Relaxed structures: Fm-3m YP(100) on Fm-3m HoS(100)

1 cell of YP(100) on 1 of HoS(100), with [01-1] along [011]; the film is strained by −3.8% and −3.8% in the plane and +0.6% along its normal. The learned potential PET-MAD placed the film on the substrate, for up to three pairs of terminations. DFT then relaxed up to 6 Å on each side of the interface, with the rest of the substrate held and the rest of the film rigid, and the same atoms of each slab alone.

The interface (5 Ho, 5 P, 5 S and 5 Y atoms), relaxed in r2SCAN+rVV10:
20
Lattice="3.8588 0 0 0 3.8588 0 0 0 40.32" pbc="T T F"
S 1.929 1.932 7.442
Ho 0 0.002 7.756
Ho 1.929 1.929 10.319
S 3.858 0.001 10.39
Ho 0 0 13.108
S 1.929 1.929 13.108
Ho 1.933 1.927 15.804
S 0.004 3.857 15.836
S 1.936 1.925 18.56
Ho 0.006 3.855 18.566
P 0.008 3.853 21.323
Y 1.938 1.924 21.416
P 1.939 1.923 24.211
Y 0.01 3.852 24.254
Y 1.939 1.923 27.094
P 0.01 3.852 27.094
P 1.937 1.926 29.932
Y 0.011 3.855 29.951
Y 1.94 1.928 32.711
P 0.01 3.857 32.84

The strained slab of Fm-3m YP(100) alone (5 P and 5 Y atoms), relaxed in r2SCAN+rVV10:
10
Lattice="3.8588 0 0 0 3.8588 0 0 0 25.6" pbc="T T F"
P 0.017 3.847 7.017
Y 1.946 1.918 7.146
P 1.947 1.917 9.941
Y 0.018 3.846 9.922
Y 1.948 1.915 12.798
P 0.019 3.845 12.798
P 1.946 1.918 15.636
Y 0.019 3.848 15.655
Y 1.949 1.92 18.415
P 0.019 3.849 18.544
